Relaxed structures from a DFT study of one Ar atom in amorphous Ta2O5

They can include metastable forms, forms that only their symmetry keeps from distorting, and reference structures, such as a clean host or a free molecule. Many lattices were held, and may come from another functional. Learned potentials proposed many of the starting structures, and made any amorphous part.

A cell of the film (75 O and 30 Ta atoms), relaxed in r2SCAN+rVV10:
105
Lattice="11.6248 -0.4066 0.183 -0.3969 11.5827 -0.0749 0.1841 -0.0758 10.8159" pbc="T T T"
O 0.596 0 0.091
O 0.966 3.033 0.294
O 4.426 0.03 0.481
O 11.096 4.863 0.456
Ta 4.903 7.509 0.484
O 0.45 7.667 0.45
O 4.516 3.568 0.615
O 7.255 3.957 0.678
O 9.711 9.338 0.749
O 5.656 5.87 1.081
O 3.057 7.502 1.172
Ta 10.585 -0.358 1.256
Ta 10.256 7.694 1.303
O 2.982 1.962 1.462
O 9.382 3.537 1.55
O 2.065 10.092 1.516
Ta 11.306 3.169 1.69
O 10.853 1.384 2.059
O 9.018 6.416 2.085
Ta 1.602 8.319 2.096
Ta 3.508 -0.014 2.228
O 5.34 8.202 2.213
O 2.856 4.741 2.334
Ta 7.567 3.349 2.535
O 6.979 10.642 2.486
Ta 3.921 3.229 2.624
O 11.287 8.29 2.735
O 5.758 3.603 2.997
O 9.582 10.739 2.951
O 0.328 4.129 3.129
O 1.304 6.67 3.096
O 4.311 10.508 3.146
O 7.991 1.642 3.2
O 2.053 0.343 3.473
Ta 5.925 9.432 3.46
O 4.244 1.46 3.576
O 7.654 8.28 3.617
O 8.208 4.553 3.715
Ta 8.532 -0.038 3.915
O 1.932 9.018 3.942
Ta 1.769 5.166 4.044
Ta 8.243 6.555 3.96
O 2.781 3.345 4.311
O 3.439 5.978 4.789
Ta 2.747 1.381 4.99
O 6.653 6.171 4.953
O 6.825 10.643 4.965
O 9.681 6.59 5.084
O 9.697 0.515 5.295
O 5.492 8.535 5.261
O 0.954 1.891 5.438
O 0.529 5.56 5.517
Ta 1.295 9.662 5.551
Ta 4.964 6.193 5.824
O 2.243 11.296 5.886
O 11.248 10.337 6.031
O -0.127 8.34 6.217
O 4.078 1.992 6.345
O 8.599 9.177 6.299
Ta 11.114 0.771 6.6
O 5.113 4.534 6.6
Ta 6.661 9.414 6.63
O 7.111 2.523 6.652
Ta 10.723 6.01 6.701
O 2.406 8.827 6.776
O 9.312 4.752 6.968
O 10.185 2.293 7.172
O 4.358 7.125 7.334
Ta 10.161 9.189 7.386
Ta 5.36 2.726 7.513
O 7.157 11.013 7.489
O 5.008 9.795 7.736
Ta 8.554 3.142 7.792
O 6.946 7.824 7.785
O 9.724 11.172 7.83
O 0.796 1.012 7.944
O 9.659 7.295 7.871
O 0.067 5.976 8.212
Ta 3.507 8.498 8.303
O 0.103 9.96 8.472
O 5.39 1.065 8.602
O 6.804 3.71 8.761
O 8.415 1.576 8.948
O 2.829 10.468 8.886
O 4.368 3.557 9.055
O 8.895 9.325 9.094
Ta 1.139 11.41 9.08
Ta 8.561 -0.247 9.157
O 2.194 7.481 9.208
Ta 8.06 7.566 9.296
O 9.504 3.844 9.452
Ta 4.778 11.041 9.49
O 2.794 1.42 9.578
O 4.914 6.186 9.692
Ta 0.988 6.142 9.809
O 2.217 4.787 9.91
O 7.648 5.705 9.884
O 4.45 8.909 10.014
O 6.562 10.815 10.026
Ta 5.833 4.653 10.244
O 9.766 6.741 10.411
Ta 2.997 2.981 10.477
O 6.898 8.083 10.642
O 9.52 0.125 10.885
Ta 9.176 4.851 10.897

A cell of the film with one added Ar (1 Ar, 75 O and 30 Ta atoms), relaxed in r2SCAN+rVV10:
106
Lattice="11.3872 -0.148 0.0195 -0.149 11.5945 -0.032 0.0188 -0.0316 11.5878" pbc="T T T"
O 1.104 0.964 0.137
O 10.613 3.265 0.065
O 8.222 4.248 0.062
Ta 2.934 8.607 0.132
O 10.372 6.231 0.262
O 7.463 10.569 0.393
Ta 6.426 4.998 0.51
O 4.802 8.77 0.48
O 2.487 10.38 0.512
O 1.047 8.05 0.729
O 9.675 8.701 1.133
Ta 9.788 4.775 1.158
O 1.636 3.362 1.326
O 8.711 2.288 1.611
O 6.302 3.477 1.647
O 5.433 6.166 1.587
O 3.658 1.02 1.722
Ta 8.295 9.761 1.829
O 7.024 8.366 1.988
O 3.133 8.024 2.166
Ta 5.16 7.975 2.272
O 9.771 11.072 2.393
O 10.949 4.209 2.547
O 8.58 5.392 2.546
Ta 1.191 7.795 2.776
O 0.696 9.707 2.757
O 1.82 5.914 2.867
O 6.613 0.791 3.011
Ta 7.301 2.461 2.959
Ta 1.411 4.131 2.984
O 10.808 6.947 3.069
O 1.306 0.806 3.202
O 5.01 9.773 3.179
O 3.177 3.252 3.409
Ta 3.058 1.433 3.536
O 7.725 10.302 3.631
Ta 11.188 10.985 3.551
O 5.441 7.289 4.089
O 8.733 2.326 4.247
Ta 9.399 6.211 4.236
O 6.218 3.394 4.299
Ta 6.042 10.829 4.26
O 4.571 0.538 4.37
O 0.694 3.148 4.519
O 8.265 7.748 4.517
O 1.546 8.086 4.625
O 9.934 4.549 5.076
O 11.06 9.819 5.127
O 10.627 0.586 5.213
Ta 10.334 2.684 5.194
O 7.623 5.564 5.188
O 2.744 1.531 5.508
Ta 6.656 7.327 5.525
Ar 2.842 5.166 5.594
O 10.529 6.969 5.649
O 6.196 9.302 5.588
Ta 6.301 4.249 5.968
O 6.016 0.022 6.19
Ta 0.48 8.283 6.212
Ta 4.414 1.228 6.337
O 5.574 5.921 6.459
O 5.016 2.962 6.728
Ta 10.139 10.75 6.668
O 8.317 10.645 6.796
O 10.14 2.696 7.033
O 7.664 3.602 7.042
O 1.806 9.706 7.106
O 1.339 7.018 7.294
O 7.215 8.041 7.399
O 10.549 9.047 7.373
Ta 6.55 9.992 7.508
O 3.763 0.421 7.837
O 4.697 9.664 7.821
Ta 9.197 4.074 8.111
O 10.988 -0.03 8.222
O 10.935 4.909 8.274
Ta 2.959 10.226 8.412
O 2.982 5.407 8.507
O 8.284 5.748 8.579
O 6.759 0.038 8.665
Ta 1.077 5.937 8.849
O 5.511 6.933 9.107
Ta 7.512 7.323 9.386
O 8.909 2.984 9.518
O 6.882 9.37 9.491
O 0.47 2.143 9.555
O 1.985 11.419 9.667
Ta 4.257 5.808 9.793
O 0.485 7.372 9.822
O 2.908 8.929 9.806
Ta 0.204 0.25 10.038
O 9.183 7.984 10.017
O 1.387 4.76 10.389
Ta 6.421 11.166 10.432
O 11.168 9.861 10.61
O 5.267 4.455 10.717
O 4.591 11.413 10.679
O 3.039 2.331 10.78
O 9.894 0.615 10.905
O 7.205 1.301 10.98
Ta 1.242 3.023 11.036
O 7.146 6.518 11.062
O 3.308 6.66 11.085
Ta 10.713 8.105 11.165
Ta 8.897 2.139 11.299
Ta 3.084 0.556 11.568

A cell of the film with one added Ar (1 Ar, 75 O and 30 Ta atoms), relaxed in r2SCAN+rVV10:
106
Lattice="11.3872 -0.148 0.0195 -0.149 11.5945 -0.032 0.0188 -0.0316 11.5878" pbc="T T T"
O 10.639 3.239 0.034
O 8.233 4.221 0.009
O 1.124 0.942 0.137
O 10.399 6.181 0.221
Ta 2.935 8.58 0.159
O 7.477 10.511 0.375
Ta 6.443 4.973 0.477
O 4.802 8.757 0.5
O 2.482 10.356 0.536
O 1.048 8.001 0.74
Ta 9.79 4.738 1.126
O 9.676 8.653 1.102
O 1.715 3.412 1.302
O 8.759 2.332 1.602
O 6.304 3.429 1.582
O 5.455 6.132 1.578
O 3.681 1.013 1.695
Ta 8.308 9.719 1.816
O 7.027 8.333 1.99
O 3.13 7.976 2.182
Ta 5.17 7.931 2.269
O 9.779 11.034 2.378
O 10.968 4.187 2.505
O 8.571 5.366 2.5
Ta 1.191 7.758 2.791
O 0.685 9.666 2.756
O 6.679 0.726 2.915
Ta 7.299 2.425 2.908
Ta 1.406 4.1 2.996
O 10.803 6.908 3.042
O 1.3 0.783 3.121
O 1.833 5.876 3.06
O 5.015 9.757 3.172
Ta 3.064 1.382 3.504
O 3.141 3.209 3.535
Ta 11.198 10.966 3.536
O 7.748 10.255 3.627
O 5.41 7.27 4.088
O 8.712 2.268 4.226
O 6.245 3.38 4.237
Ta 9.369 6.189 4.199
Ta 6.066 10.81 4.226
O 4.676 0.62 4.297
O 0.66 3.103 4.498
O 8.21 7.706 4.47
O 1.534 8.099 4.628
O 9.914 4.521 5.012
O 11.074 9.811 5.129
O 10.627 0.566 5.202
Ta 10.294 2.656 5.17
O 7.6 5.533 5.192
O 2.686 1.19 5.446
Ta 6.63 7.292 5.521
O 10.465 6.981 5.602
O 6.208 9.276 5.571
Ta 6.251 4.213 5.926
O 5.994 -0.033 6.177
Ta 0.452 8.24 6.198
Ta 4.388 1.131 6.294
O 5.506 5.875 6.415
O 4.919 2.905 6.587
Ta 10.146 10.732 6.662
O 8.321 10.632 6.785
O 10.071 2.697 7.008
O 7.57 3.571 7.054
Ar 1.813 3.309 7.249
O 1.239 6.837 7.159
O 1.814 9.574 7.155
O 7.207 8.004 7.386
O 10.541 9.024 7.366
Ta 6.561 9.96 7.491
O 3.763 0.357 7.831
O 4.713 9.615 7.825
Ta 9.128 4.034 8.12
O 11.009 -0.06 8.218
O 10.825 4.897 8.369
Ta 2.976 10.162 8.424
O 3.016 5.595 8.488
O 8.201 5.703 8.579
O 6.753 0.015 8.652
Ta 1.055 5.898 8.805
O 5.511 7.01 9.17
Ta 7.519 7.304 9.389
O 8.872 2.898 9.499
O 6.931 9.359 9.472
O 0.461 2.098 9.572
O 1.994 11.367 9.67
Ta 4.253 5.869 9.823
O 0.54 7.351 9.782
O 2.945 8.883 9.834
Ta 0.217 0.212 10.042
O 9.222 7.932 9.98
O 1.459 4.684 10.292
Ta 6.438 11.135 10.418
O 11.187 9.817 10.611
O 5.28 4.472 10.673
O 4.604 11.362 10.669
O 3.057 2.279 10.75
O 9.907 0.566 10.921
O 7.224 1.255 11.006
Ta 1.272 2.988 11.033
O 7.18 6.514 11.077
Ta 10.732 8.058 11.148
O 3.31 6.627 11.179
Ta 8.919 2.102 11.289
Ta 3.102 0.512 11.55

A cell of the film with one added Ar (1 Ar, 75 O and 30 Ta atoms), relaxed in r2SCAN+rVV10:
106
Lattice="11.3872 -0.148 0.0195 -0.149 11.5945 -0.032 0.0188 -0.0316 11.5878" pbc="T T T"
Ta 3.065 0.587 0.003
O 10.612 3.291 0.016
O 1.098 0.97 0.159
Ta 2.916 8.614 0.195
O 10.349 6.225 0.259
O 7.506 10.553 0.388
Ta 6.422 5.029 0.5
O 4.798 8.798 0.492
O 2.469 10.391 0.563
O 1.032 8.028 0.761
Ta 9.759 4.755 1.139
O 9.696 8.711 1.142
O 1.645 3.35 1.351
O 8.765 2.448 1.606
O 6.288 3.498 1.618
O 5.457 6.21 1.601
O 3.676 1.061 1.728
Ta 8.335 9.785 1.847
O 7.062 8.39 2.008
O 3.13 8.067 2.225
Ta 5.19 8.021 2.261
O 9.838 11.082 2.406
O 10.94 4.226 2.522
O 8.521 5.364 2.516
Ta 1.157 7.771 2.808
O 0.722 9.689 2.825
O 6.728 0.804 2.892
Ta 7.32 2.511 2.931
Ta 1.384 4.138 3.003
O 1.837 5.911 2.957
O 10.762 6.934 3.069
O 5.142 9.897 3.076
O 1.357 0.81 3.221
Ta 3.113 1.499 3.541
O 3.16 3.326 3.503
Ta 11.235 11.003 3.591
O 7.799 10.348 3.666
O 5.369 7.391 4.097
O 8.728 2.296 4.24
Ta 9.322 6.214 4.205
Ta 6.113 10.924 4.225
O 4.757 0.826 4.325
O 6.244 3.428 4.28
O 8.188 7.759 4.453
O 0.681 3.194 4.557
O 1.385 7.975 4.682
O 9.878 4.546 5.015
Ar 3.12 10.033 4.962
O 10.632 0.603 5.231
Ta 10.308 2.695 5.197
O 7.57 5.604 5.202
O 11.087 9.841 5.188
O 2.731 1.437 5.489
Ta 6.608 7.372 5.515
O 6.21 9.364 5.559
O 10.365 6.971 5.674
Ta 6.232 4.285 5.951
O 5.981 0.03 6.204
Ta 4.398 1.238 6.347
Ta 0.346 8.225 6.268
O 5.473 5.954 6.392
O 4.942 2.997 6.706
Ta 10.109 10.764 6.692
O 8.282 10.714 6.818
O 10.075 2.737 7.03
O 7.585 3.651 7.049
O 1.199 6.855 7.224
O 1.678 9.555 7.305
O 7.169 8.068 7.382
O 10.412 9.037 7.389
Ta 6.509 10.021 7.494
O 3.712 0.384 7.817
O 4.665 9.648 7.814
Ta 9.124 4.081 8.135
O 10.988 -0.04 8.243
O 10.862 4.864 8.411
O 2.961 5.458 8.49
Ta 2.928 10.196 8.459
O 8.237 5.767 8.586
O 6.705 0.053 8.693
Ta 1.045 5.91 8.867
O 5.49 6.949 9.108
Ta 7.485 7.354 9.388
O 8.823 2.931 9.497
O 6.869 9.381 9.491
O 0.491 2.134 9.565
O 1.985 11.414 9.705
Ta 4.223 5.839 9.799
O 0.509 7.384 9.815
O 2.939 8.94 9.874
O 9.18 7.985 10.017
Ta 0.203 0.248 10.063
O 1.44 4.752 10.405
Ta 6.413 11.153 10.455
O 11.166 9.855 10.624
O 5.251 4.495 10.714
O 4.587 11.404 10.718
O 3.043 2.322 10.794
O 9.893 0.633 10.923
O 7.201 1.284 11.045
Ta 1.248 3.018 11.052
O 7.126 6.57 11.066
O 3.31 6.68 11.126
Ta 10.704 8.092 11.162
Ta 8.88 2.154 11.286
O 8.216 4.249 11.581

A cell of the film (75 O and 30 Ta atoms), relaxed in r2SCAN+rVV10:
105
Lattice="11.3872 -0.148 0.0195 -0.149 11.5945 -0.032 0.0188 -0.0316 11.5878" pbc="T T T"
O 10.636 3.271 0.086
O 8.235 4.269 0.072
Ta 2.927 8.585 0.126
O 1.116 0.97 0.163
O 10.376 6.226 0.289
O 7.473 10.566 0.381
Ta 6.418 4.986 0.477
O 4.795 8.75 0.462
O 2.502 10.364 0.517
O 1.048 8.026 0.738
O 9.685 8.7 1.122
Ta 9.797 4.769 1.185
O 1.692 3.452 1.34
O 8.727 2.308 1.6
O 6.303 3.466 1.618
O 5.437 6.153 1.565
O 3.643 1.028 1.743
Ta 8.3 9.752 1.817
O 7.027 8.357 1.966
O 3.131 7.987 2.155
Ta 5.165 7.963 2.25
O 9.766 11.067 2.399
O 10.96 4.194 2.584
O 8.598 5.372 2.586
Ta 1.194 7.805 2.796
O 0.703 9.717 2.758
Ta 7.312 2.473 2.944
O 6.639 0.796 3.005
Ta 1.417 4.147 3.041
O 1.838 5.922 3.07
O 10.816 6.946 3.082
O 5.007 9.777 3.15
O 1.27 0.852 3.181
O 3.164 3.259 3.525
Ta 3.037 1.433 3.552
O 7.716 10.287 3.617
Ta 11.186 10.996 3.55
O 5.443 7.296 4.062
O 8.757 2.342 4.221
Ta 6.036 10.83 4.237
O 4.589 0.572 4.346
O 6.247 3.424 4.275
Ta 9.399 6.214 4.265
O 8.249 7.74 4.511
O 0.716 3.2 4.604
O 1.556 8.148 4.631
O 9.914 4.559 5.14
O 11.057 9.834 5.13
O 10.63 0.597 5.215
Ta 10.333 2.692 5.205
O 7.618 5.574 5.234
O 2.69 1.379 5.516
Ta 6.634 7.326 5.518
O 6.185 9.305 5.574
O 10.533 6.994 5.651
Ta 6.26 4.255 5.955
O 5.999 0.012 6.182
Ta 0.494 8.299 6.218
Ta 4.39 1.198 6.33
O 5.492 5.919 6.394
O 4.944 2.96 6.649
Ta 10.142 10.762 6.674
O 8.319 10.643 6.793
O 10.065 2.655 7.033
O 7.583 3.616 7.09
O 1.806 9.717 7.117
O 1.358 6.997 7.255
O 7.197 8.039 7.385
O 10.559 9.06 7.379
Ta 6.544 9.994 7.494
O 4.694 9.657 7.822
O 3.784 0.423 7.868
Ta 9.172 4.082 8.087
O 10.99 -0.026 8.237
O 10.935 4.885 8.223
O 2.984 5.385 8.446
Ta 2.964 10.229 8.422
O 8.295 5.77 8.562
O 6.753 0.039 8.653
Ta 1.076 5.911 8.803
O 5.511 6.911 9.075
Ta 7.506 7.331 9.376
O 8.927 3.021 9.526
O 6.885 9.371 9.48
O 0.488 2.141 9.583
Ta 4.246 5.788 9.747
O 1.996 11.424 9.685
O 0.471 7.332 9.802
O 2.893 8.927 9.805
Ta 0.216 0.255 10.048
O 9.182 7.981 10.02
O 1.407 4.737 10.344
Ta 6.433 11.175 10.425
O 11.187 9.85 10.613
O 5.266 4.445 10.678
O 4.608 11.417 10.699
O 3.056 2.325 10.803
O 9.907 0.618 10.917
O 7.23 1.308 10.965
O 7.133 6.517 11.042
O 3.303 6.651 11.039
Ta 1.267 3.03 11.066
Ta 10.721 8.092 11.151
Ta 8.919 2.151 11.291
Ta 3.088 0.547 11.585

A cell of the film with one added Ar (1 Ar, 75 O and 30 Ta atoms), relaxed in r2SCAN+rVV10:
106
Lattice="11.1904 -0.1699 0.1447 -0.1699 11.0845 -0.0022 0.1446 -0.0031 11.2043" pbc="T T T"
O 7.982 1.123 0.301
O 1.66 4.675 0.546
Ta 5.529 8.947 0.555
Ta 0.662 6.268 0.857
O 9.154 8.604 0.853
O 2.692 7.302 1.053
O 5.713 1.475 1.226
O 0.442 8.216 1.33
O 4.016 9.979 1.26
O 6.817 10.16 1.313
Ta 2.301 9.154 1.487
O 3.515 2.652 1.586
O 10.164 5.575 1.598
Ta 4.505 6.122 1.572
O 0.812 10.473 2.009
O 9.102 10.784 1.975
O 5.172 7.85 2.117
O 5.895 5.174 2.342
Ta 10.259 9.182 2.3
Ta 7.61 0.867 2.388
O 7.492 2.808 2.52
Ta 4.541 1.672 2.87
O 3.336 5.511 2.932
O 0.892 6.156 2.884
O 0.484 1.551 3.142
O 10.14 3.546 3.373
O 9.71 7.677 3.414
O 2.354 9.251 3.443
O 6.097 0.506 3.452
Ta 10.176 5.457 3.547
O 8.236 5.355 3.596
O 3.092 0.797 3.698
Ta 6.825 4.138 3.711
Ta 1.354 0.015 3.908
O 8.788 1.06 3.946
O 5.064 3.078 3.888
O 10.629 9.764 4.247
Ta 2.196 5.786 4.432
Ta 10.29 2.02 4.46
O 4.604 9.611 4.815
O 0.37 4.978 4.874
O 7.874 9.236 5.026
O 7.578 3.105 5.2
O 3.862 6.846 5.196
O 1.512 7.433 5.16
Ta 2.998 8.692 5.34
O 0.53 1.075 5.448
O 9.821 6.306 5.388
Ta 9.451 8.262 5.39
O 2.722 4.31 5.484
O 6.125 5.086 5.579
O 1.741 10.235 5.743
Ta 6.171 9.855 5.897
O 7.183 0.469 6.138
O 10.095 2.99 6.073
O 5.92 7.954 6.226
Ta 10.467 4.803 6.698
Ta 5.205 6.304 6.718
O 10.672 8.876 6.737
O 9.713 0.112 6.872
Ta 0.167 10.857 6.927
Ta 7.176 3.602 6.953
O 8.458 7.597 7.003
O 3.326 8.656 7.228
O 4.795 10.825 7.157
O 3.093 2.152 7.332
O 5.62 2.499 7.251
O 8.691 4.797 7.336
Ta 2.586 3.974 7.417
O 0.743 4.129 7.509
O 3.606 5.639 7.515
O 11.124 6.36 7.734
Ta 8.113 0.455 7.835
O 7.1 9.664 7.769
O 8.132 2.349 8.048
O 6.052 4.839 8.087
Ta 4.569 1.214 8.185
O 0.575 0.987 8.387
O 5.902 7.124 8.549
O 0.938 9.671 8.534
Ta 7.761 7.993 8.679
Ta 0.132 7.791 8.882
O 3.108 0.092 9.038
Ta 3.065 9.181 9.049
O 6.391 0.793 9.209
O 2.798 3.951 9.316
O 9.586 8.395 9.303
O 2.076 7.633 9.375
O 8.76 10.944 9.425
O 7.925 6.292 9.791
Ta 6.238 5.573 9.899
Ta 1.22 0.301 10.058
O 4.596 2.22 10.134
O 4.602 9.08 10.085
Ar 10.196 3.322 10.335
O 7.244 9.039 10.392
O 6.896 3.792 10.483
O 11.189 6.494 10.525
Ta 6.485 1.989 10.717
O 1.836 1.851 10.891
O 2.037 9.843 10.881
O 10.658 10.707 11.018
Ta 3.057 3.375 11.093
O 4.528 4.886 11.202
O 5.733 6.984 11.169
Ta 8.681 10.228 11.2

A cell of the film with one added Ar (1 Ar, 75 O and 30 Ta atoms), relaxed in r2SCAN+rVV10:
106
Lattice="11.1904 -0.1699 0.1447 -0.1699 11.0845 -0.0022 0.1446 -0.0031 11.2043" pbc="T T T"
O 8.086 1.106 0.233
O 1.777 4.708 0.562
Ta 5.576 8.986 0.552
O 9.183 8.598 0.828
Ta 0.696 6.236 0.897
O 2.752 7.338 1.053
O 5.831 1.419 1.18
O 0.476 8.197 1.315
O 4.06 10.006 1.295
O 6.904 10.151 1.292
O 3.711 2.597 1.472
Ta 2.337 9.168 1.497
O 10.246 5.399 1.633
Ta 4.574 6.185 1.599
O 9.164 10.775 1.946
O 0.825 10.446 2.006
O 5.268 7.897 2.134
Ta 10.276 9.141 2.29
Ta 7.671 0.82 2.356
O 5.898 5.157 2.386
O 7.548 2.774 2.512
Ta 4.605 1.566 2.817
O 0.885 6.19 2.93
O 3.4 5.724 2.997
O 0.165 1.333 3.212
Ar 1.792 3.394 3.167
O 6.125 0.424 3.396
O 9.703 7.654 3.396
O 8.252 5.326 3.538
O 2.371 9.238 3.458
O 3.038 0.796 3.57
O 10.118 3.462 3.634
Ta 10.189 5.372 3.598
Ta 6.864 4.086 3.696
O 5.119 2.973 3.85
Ta 1.155 11.06 3.914
O 8.694 0.965 3.989
O 10.656 9.696 4.264
Ta 2.203 5.866 4.476
Ta 10.168 1.876 4.7
O 4.609 9.661 4.83
O 0.392 5.066 4.972
O 7.885 9.23 5.016
O 7.684 3.138 5.222
O 3.877 6.912 5.248
O 1.512 7.486 5.215
O 9.761 6.286 5.391
Ta 9.444 8.255 5.373
Ta 3.025 8.729 5.376
O 0.66 1.138 5.479
O 2.796 4.434 5.566
O 6.142 5.074 5.6
O 1.723 10.242 5.765
Ta 6.187 9.889 5.902
O 7.197 0.505 6.121
O 10.185 3.033 6.231
O 5.935 7.992 6.245
O 9.759 0.378 6.685
Ta 5.24 6.329 6.738
Ta 10.492 4.849 6.769
O 10.547 9.022 6.754
Ta 0.175 10.91 6.933
Ta 7.213 3.654 6.967
O 8.475 7.598 7.02
O 5.665 2.519 7.222
O 4.829 10.857 7.154
O 3.342 8.71 7.261
O 3.125 2.228 7.375
O 8.702 4.846 7.397
Ta 2.627 4.058 7.457
O 0.794 4.267 7.63
O 3.652 5.736 7.577
O 11.115 6.485 7.749
O 7.172 9.705 7.737
Ta 8.169 0.501 7.795
O 8.148 2.387 8.078
O 6.07 4.854 8.117
Ta 4.615 1.262 8.177
O 0.578 1.035 8.399
O 0.944 9.699 8.54
O 5.946 7.148 8.562
Ta 7.782 8.016 8.68
O 3.132 0.129 9.024
Ta 0.146 7.819 8.971
Ta 3.081 9.217 9.08
O 6.457 0.8 9.175
O 9.05 -0.138 9.325
O 2.941 4.039 9.333
O 2.09 7.674 9.432
O 9.6 8.436 9.37
O 7.96 6.328 9.814
Ta 6.282 5.59 9.924
Ta 1.278 0.36 10.049
O 4.688 2.242 10.094
O 4.632 9.12 10.095
O 7.266 9.111 10.349
O 6.964 3.812 10.499
O 11.209 6.452 10.565
Ta 6.591 1.992 10.684
O 1.888 1.922 10.87
O 2.084 9.898 10.897
O 10.718 10.724 10.995
Ta 3.174 3.408 11.076
Ta 8.768 10.226 11.134
O 4.618 4.929 11.226
O 5.791 7.032 11.182

A cell of the film with one added Ar (1 Ar, 75 O and 30 Ta atoms), relaxed in r2SCAN+rVV10:
106
Lattice="11.1904 -0.1699 0.1447 -0.1699 11.0845 -0.0022 0.1446 -0.0031 11.2043" pbc="T T T"
O 5.673 6.988 0.168
O 8.006 1.159 0.31
O 1.535 4.539 0.546
Ta 5.433 9.023 0.51
Ta 0.608 6.19 0.848
O 2.516 7.062 0.866
O 9.179 8.58 0.88
O 3.974 10.2 1.116
O 5.736 1.527 1.222
O 6.76 10.215 1.265
O 0.489 8.162 1.381
Ta 4.343 6.058 1.523
Ta 2.452 8.971 1.49
O 3.505 2.646 1.592
O 10.075 5.601 1.634
O 4.394 8.026 1.929
O 0.916 10.406 2.006
O 9.072 10.75 1.993
Ta 10.332 9.169 2.299
Ta 7.616 0.896 2.373
O 5.78 5.26 2.425
O 7.468 2.84 2.539
Ta 4.538 1.638 2.852
O 3.257 5.46 2.936
O 0.861 6.075 2.889
Ar 6.983 7.825 2.943
O 0.51 1.51 3.132
O 6.109 0.502 3.432
O 10.152 3.528 3.364
O 2.398 9.168 3.433
O 9.791 7.67 3.456
O 8.203 5.316 3.633
Ta 10.143 5.447 3.564
O 3.127 0.745 3.713
Ta 6.759 4.142 3.725
O 8.793 1.085 3.938
O 5.025 3.047 3.884
Ta 1.214 11.062 3.887
O 10.661 9.767 4.24
Ta 10.314 2.007 4.444
Ta 2.149 5.745 4.459
O 4.652 9.565 4.828
O 0.342 4.949 4.905
O 7.943 9.27 5.148
O 7.49 3.105 5.227
O 3.864 6.811 5.204
O 1.506 7.405 5.176
Ta 3.022 8.654 5.314
O 9.784 6.276 5.41
Ta 9.491 8.25 5.423
O 0.555 1.058 5.453
O 2.689 4.269 5.507
O 6.083 5.081 5.635
O 1.77 10.199 5.732
Ta 6.18 9.851 5.964
O 10.051 2.954 6.065
O 7.196 0.47 6.185
O 5.944 7.936 6.285
Ta 10.429 4.758 6.714
Ta 5.18 6.297 6.775
O 10.708 8.874 6.757
O 9.744 0.115 6.934
Ta 0.198 10.866 6.936
Ta 7.128 3.594 6.987
O 8.487 7.582 7.045
O 3.361 8.615 7.213
O 4.802 10.807 7.169
O 5.582 2.494 7.305
O 3.066 2.105 7.373
Ta 2.553 3.931 7.437
O 8.662 4.766 7.361
O 0.705 4.087 7.529
O 3.579 5.595 7.534
O 11.073 6.326 7.737
O 7.113 9.663 7.818
Ta 8.13 0.458 7.88
O 8.093 2.349 8.115
O 6.047 4.852 8.145
Ta 4.55 1.181 8.227
O 0.612 0.915 8.45
O 0.963 9.619 8.546
O 5.877 7.126 8.637
Ta 7.772 7.988 8.702
Ta 0.113 7.752 8.878
Ta 3.033 9.093 9.02
O 3.133 0.01 9.076
O 6.377 0.757 9.236
O 2.751 3.906 9.335
O 2.059 7.526 9.271
O 9.582 8.407 9.331
O 8.761 10.944 9.478
O 7.942 6.293 9.82
Ta 6.252 5.607 9.966
Ta 1.239 0.168 10.114
O 4.59 2.202 10.145
O 4.593 8.992 10.06
O 7.22 9.025 10.414
O 6.874 3.82 10.521
O 11.158 6.466 10.523
Ta 6.505 1.996 10.712
O 1.841 1.74 10.925
O 2.039 9.663 10.882
Ta 2.986 3.291 11.099
O 10.665 10.63 11.067
O 4.456 4.885 11.184
Ta 8.66 10.186 11.236
